Relaxed point defects in ZnInAsSe (R3m)

Each is one defect in a periodic cell, named by the atoms that it adds and removes. Nearby atoms may have rearranged, and its site needn't be the most stable one. Unless it was free, the lattice is the bulk crystal's, which may come from another functional.

One interstitial Co atom (As12CoIn12Se12Zn12, charge +3, atomic moments summing to 3.4 μB), loosely relaxed in r2SCAN+rVV10:
49
Lattice="-8.346 2.4093 -6.7598 -2.0865 -8.4325 -6.7598 -10.4325 1.2046 6.7598" pbc="T T T"
As -10.446 -6.05 -11.082
In -10.399 -3.667 -10.164
Se -4.149 -7.233 -7.472
Se -14.612 -3.618 -7.457
Se -10.445 -3.606 -7.515
Se -6.243 -3.609 -7.528
Se -8.339 0.014 -7.479
Zn -8.404 -4.848 -6.807
Zn -20.831 -4.809 -6.734
Zn -16.691 -4.848 -6.714
Zn -12.522 -4.834 -6.733
Zn -14.612 -1.211 -6.72
Zn -10.42 -1.203 -6.745
Co -6.263 -3.638 -5.046
As -16.647 -4.887 -4.289
As -12.472 -4.78 -4.311
As -8.316 -4.8 -4.306
As -4.201 -4.809 -4.288
As -14.596 -1.206 -4.295
As -10.472 -1.176 -4.325
As -6.26 -1.248 -4.281
As -18.815 -1.142 -4.292
As -12.509 2.368 -4.314
In -16.727 -2.432 -3.593
In -14.54 -6.009 -3.351
In -12.534 -2.401 -3.361
In -14.599 1.18 -3.366
In -10.43 1.203 -3.351
In -6.27 1.249 -3.383
In -10.488 -6.057 -3.329
In -6.283 -6.145 -3.301
In -8.471 -2.357 -3.307
In -4.079 -2.37 -3.302
Se -10.396 -6.006 -0.709
Se -12.519 -2.398 -0.719
Se -8.348 -2.407 -0.7
Se -4.177 -2.407 -0.7
Se -14.603 1.188 -0.717
Se -10.446 1.205 -0.721
Se -6.26 1.189 -0.737
Zn -14.547 -3.647 -0.026
Zn -10.45 -3.605 0.042
Zn -12.526 -0.005 0.047
Zn -8.38 0.017 0.035
Zn -4.163 0.014 0.026
Zn -16.701 0.067 -0.017
As -12.469 0.028 2.468
As -8.288 0.016 2.455
In -10.385 -1.164 3.398

One interstitial Co atom (As12CoIn12Se12Zn12, charge +1, atomic moments summing to 1.9 μB), loosely relaxed in r2SCAN+rVV10:
49
Lattice="-8.346 2.4093 -6.7598 -2.0865 -8.4325 -6.7598 -10.4325 1.2046 6.7598" pbc="T T T"
Zn -10.428 -6.002 -13.475
As -10.43 -6.002 -11.056
In -10.413 -3.608 -10.124
Se -6.287 -3.607 -7.582
Se -4.157 -7.204 -7.507
Se -14.605 -3.608 -7.464
Se -10.451 -3.592 -7.49
Se -8.339 0.031 -7.508
Zn -8.367 -4.821 -6.78
Zn -16.694 -4.841 -6.709
Zn -12.517 -4.825 -6.694
Zn -14.606 -1.184 -6.722
Zn -10.399 -1.185 -6.724
As -16.676 -4.846 -4.3
As -12.476 -4.789 -4.283
As -8.355 -4.806 -4.336
As -4.15 -4.792 -4.345
Co -6.227 -3.577 -4.305
As -18.806 -1.153 -4.298
As -14.618 -1.194 -4.308
As -10.448 -1.158 -4.309
As -6.238 -1.169 -4.346
As -12.504 2.398 -4.311
In -16.726 -2.415 -3.489
In -14.561 -5.989 -3.398
In -12.527 -2.378 -3.415
In -14.601 1.209 -3.416
In -10.419 1.231 -3.377
In -6.262 1.245 -3.365
In -6.265 -6.099 -3.322
In -10.428 -6.003 -3.319
In -8.427 -2.347 -3.322
In -4.05 -2.319 -3.323
Se -12.536 -2.395 -0.761
Se -14.615 1.206 -0.762
Se -10.414 -6 -0.697
Se -8.361 -2.387 -0.704
Se -4.161 -2.384 -0.707
Se -10.452 1.219 -0.73
Se -6.267 1.195 -0.731
Zn -14.628 -3.588 -0.039
Zn -16.7 0.005 -0.041
Zn -12.548 -0.002 0.018
Zn -4.15 0.045 0.034
Zn -10.47 -3.588 0.053
Zn -8.379 0.032 0.055
As -12.462 0.049 2.435
As -8.316 0.052 2.468
In -10.393 -1.158 3.359

One interstitial Co atom (As12CoIn12Se12Zn12, charge -1), relaxed in r2SCAN+rVV10:
49
Lattice="-8.346 2.4093 -6.7598 -2.0865 -8.4325 -6.7598 -10.4325 1.2046 6.7598" pbc="T T T"
As -10.404 -5.992 -11.081
In -10.493 -3.539 -10.238
Se -4.168 -7.262 -7.603
Se -10.465 -3.601 -7.58
Se -6.278 -3.625 -7.616
Se -8.367 0.02 -7.6
Se -14.608 -3.654 -7.457
Zn -8.382 -4.846 -6.881
Zn -16.701 -4.856 -6.737
Zn -12.503 -4.852 -6.744
Zn -10.387 -1.219 -6.726
Zn -8.359 2.402 -6.736
As -4.232 -4.853 -4.495
As -8.299 -4.761 -4.477
As -6.252 -1.235 -4.488
As -14.605 -1.212 -4.369
As -12.458 -4.853 -4.328
As -16.683 -4.848 -4.331
As -18.782 -1.178 -4.332
As -10.382 -1.218 -4.313
As -12.526 2.461 -4.322
Co -6.239 -3.593 -4.248
In -14.576 -6.066 -3.502
In -16.695 -2.421 -3.497
In -12.504 -2.416 -3.505
In -6.252 1.122 -3.479
In -14.611 1.209 -3.508
In -10.427 1.223 -3.488
In -10.304 -5.942 -3.403
In -6.267 -6.008 -3.337
In -8.306 -2.37 -3.334
In -4.176 -2.449 -3.342
Se -10.418 -6.017 -0.757
Se -12.518 -2.421 -0.845
Se -14.612 1.203 -0.849
Se -10.454 1.194 -0.807
Se -6.268 1.166 -0.818
Se -8.378 -2.387 -0.693
Se -4.135 -2.4 -0.688
Zn -14.604 -3.643 -0.127
Zn -16.718 0.01 -0.12
Zn -10.461 -3.608 0.022
Zn -6.264 -3.618 -0.034
Zn -12.557 -0.026 -0.047
Zn -8.372 0.032 0.022
Zn -4.164 0.029 0.024
As -12.587 -0.047 2.376
As -8.342 0.08 2.437
In -10.444 -1.154 3.262

One interstitial Co atom (As12CoIn12Se12Zn12, atomic moments summing to 1.1 μB), relaxed in r2SCAN+rVV10:
49
Lattice="-8.346 2.4093 -6.7598 -2.0865 -8.4325 -6.7598 -10.4325 1.2046 6.7598" pbc="T T T"
Zn -10.439 -6.007 -13.466
As -10.424 -6 -11.048
In -10.494 -3.574 -10.174
Se -6.284 -3.611 -7.577
Se -4.16 -7.22 -7.532
Se -10.472 -3.581 -7.523
Se -8.348 0.037 -7.533
Se -14.604 -3.621 -7.415
Zn -8.389 -4.813 -6.824
Zn -16.696 -4.841 -6.697
Zn -12.508 -4.832 -6.686
Zn -14.604 -1.189 -6.713
Zn -10.383 -1.189 -6.693
As -8.339 -4.798 -4.401
As -4.187 -4.741 -4.425
As -6.21 -1.227 -4.427
As -16.693 -4.852 -4.29
As -12.468 -4.807 -4.274
As -18.82 -1.164 -4.289
As -14.615 -1.192 -4.295
As -10.382 -1.192 -4.276
As -12.498 2.473 -4.277
Co -6.23 -3.58 -4.218
In -16.731 -2.416 -3.468
In -14.569 -6.012 -3.425
In -12.504 -2.378 -3.437
In -14.586 1.228 -3.436
In -10.427 1.225 -3.402
In -6.273 1.159 -3.411
In -10.375 -5.974 -3.332
In -6.265 -6.004 -3.282
In -8.344 -2.395 -3.284
In -4.117 -2.36 -3.241
Se -12.515 -2.389 -0.786
Se -14.597 1.218 -0.785
Se -6.273 1.194 -0.759
Se -10.416 -5.999 -0.698
Se -8.365 -2.382 -0.655
Se -10.454 1.213 -0.737
Se -4.139 -2.368 -0.616
Zn -14.603 -3.6 -0.079
Zn -16.697 0.022 -0.082
Zn -12.549 -0.007 0.03
Zn -10.467 -3.585 0.064
Zn -8.374 0.04 0.066
Zn -4.157 0.07 0.066
As -12.528 0.011 2.453
As -8.324 0.063 2.479
In -10.417 -1.153 3.335

One interstitial Co atom (As12CoIn12Se12Zn12, charge +2, atomic moments summing to 2.7 μB), loosely relaxed in r2SCAN+rVV10:
49
Lattice="-8.346 2.4093 -6.7598 -2.0865 -8.4325 -6.7598 -10.4325 1.2046 6.7598" pbc="T T T"
Zn -10.411 -6.012 -13.488
As -10.446 -6.031 -11.071
In -10.424 -3.65 -10.122
Se -4.152 -7.237 -7.497
Se -14.597 -3.616 -7.464
Se -10.44 -3.605 -7.483
Se -6.233 -3.592 -7.514
Se -8.346 0.023 -7.499
Zn -8.379 -4.834 -6.784
Zn -16.682 -4.831 -6.713
Zn -12.511 -4.84 -6.717
Zn -14.609 -1.208 -6.708
Zn -10.419 -1.193 -6.728
Co -6.331 -3.658 -5.006
As -16.68 -4.89 -4.287
As -12.49 -4.789 -4.301
As -8.346 -4.828 -4.292
As -4.201 -4.793 -4.309
As -18.832 -1.165 -4.29
As -14.61 -1.217 -4.289
As -10.455 -1.18 -4.313
As -6.249 -1.244 -4.312
As -12.505 2.364 -4.317
In -16.736 -2.437 -3.54
In -14.554 -6.01 -3.38
In -12.521 -2.397 -3.383
In -14.593 1.183 -3.387
In -10.424 1.202 -3.367
In -6.286 1.229 -3.365
In -10.495 -6.068 -3.341
In -6.275 -6.136 -3.32
In -8.441 -2.378 -3.322
In -4.078 -2.352 -3.327
Se -10.402 -6.01 -0.716
Se -12.508 -2.399 -0.738
Se -8.344 -2.405 -0.705
Se -4.174 -2.411 -0.713
Se -14.585 1.208 -0.742
Se -10.435 1.203 -0.73
Se -6.256 1.196 -0.725
Zn -14.522 -3.657 -0.001
Zn -10.438 -3.605 0.045
Zn -12.521 -0.002 0.034
Zn -8.362 0.015 0.04
Zn -4.157 0.005 0.028
Zn -16.686 0.103 -0.001
As -12.471 0.025 2.451
As -8.303 0 2.455
In -10.396 -1.173 3.378
